Relaxed point defects in GdH2 (Fm-3m)

Each is one defect in a periodic cell, named by the atoms that it adds and removes. Nearby atoms may have rearranged, and its site needn't be the most stable one. Unless it was free, the lattice is the bulk crystal's, which may come from another functional.

One interstitial H atom (Gd26H53), relaxed in r2SCAN with the lattice free:
79
Lattice="-5.2981 -7.9384 -2.6229 -2.6229 5.2981 -7.9384 7.9384 -2.6229 -5.2981" pbc="T T T"
H 1.338 -3.953 -14.552
Gd 0.017 -2.63 -13.225
Gd 2.69 0.02 -13.231
H 1.333 -6.596 -11.909
H -3.972 -3.966 -11.876
H -1.307 -3.953 -11.897
H 1.33 -3.958 -11.895
H -1.311 -1.316 -11.897
H 1.354 -1.303 -11.918
H 3.948 -1.338 -11.873
H 1.347 1.329 -11.908
H 3.955 1.382 -11.88
Gd 0.004 -5.287 -10.577
Gd -2.635 -2.639 -10.569
Gd 2.653 -2.633 -10.578
Gd 0.021 0.006 -10.589
Gd 5.306 0.02 -10.616
Gd 2.659 2.663 -10.582
H -3.967 -3.966 -9.257
H 1.328 -3.958 -9.253
H 3.97 -3.956 -9.253
H -1.31 -1.302 -9.259
H 1.328 -1.316 -9.255
H 3.983 -1.293 -9.28
H -3.984 1.292 -9.295
H -1.275 1.287 -9.291
H 1.333 1.341 -9.263
H 3.982 1.326 -9.275
H -1.268 4.007 -9.298
H -1.313 -6.605 -9.246
H 1.323 -6.601 -9.244
H -1.315 -3.968 -9.249
H -6.573 -3.938 -9.201
H -3.956 -1.316 -9.242
Gd 0.006 -7.932 -7.927
Gd -2.646 -5.285 -7.931
Gd 2.651 -5.282 -7.924
Gd -5.275 -2.642 -7.919
Gd -0.001 -2.635 -7.929
Gd 5.292 -2.622 -7.947
Gd -2.632 0.027 -7.933
Gd 2.656 0.014 -7.942
H -2.629 2.646 -7.937
Gd -0.01 2.65 -7.94
Gd -2.626 5.265 -7.94
H 1.315 -9.265 -6.597
H -3.965 -6.611 -6.603
H -1.323 -6.609 -6.603
H 1.32 -6.599 -6.607
H 3.972 -6.602 -6.599
H -3.967 -3.974 -6.597
H -1.319 -3.966 -6.612
H 1.318 -3.963 -6.61
H 3.984 -3.953 -6.615
H -3.946 -1.309 -6.61
H -1.327 -1.314 -6.61
H 1.333 -1.314 -6.619
H 3.97 -1.315 -6.614
H 6.63 -1.315 -6.623
H -1.27 1.291 -6.583
H 1.319 1.324 -6.617
Gd -2.648 -7.934 -5.277
Gd -5.295 -5.298 -5.274
Gd 0.001 -5.28 -5.279
Gd -2.638 -2.646 -5.283
Gd 2.647 -2.643 -5.291
Gd 0.011 -0.006 -5.286
H -1.325 -6.609 -3.961
H -3.966 -3.97 -3.961
H 1.32 -3.955 -3.958
H -1.312 -1.325 -3.96
H 1.32 -1.336 -3.953
H 3.975 -1.312 -3.978
H -1.324 1.319 -3.975
H -3.988 -6.635 -3.947
H -1.328 -3.971 -3.946
Gd -2.659 -5.302 -2.638
Gd -0.003 -2.649 -2.617
H -1.365 -1.297 -1.352
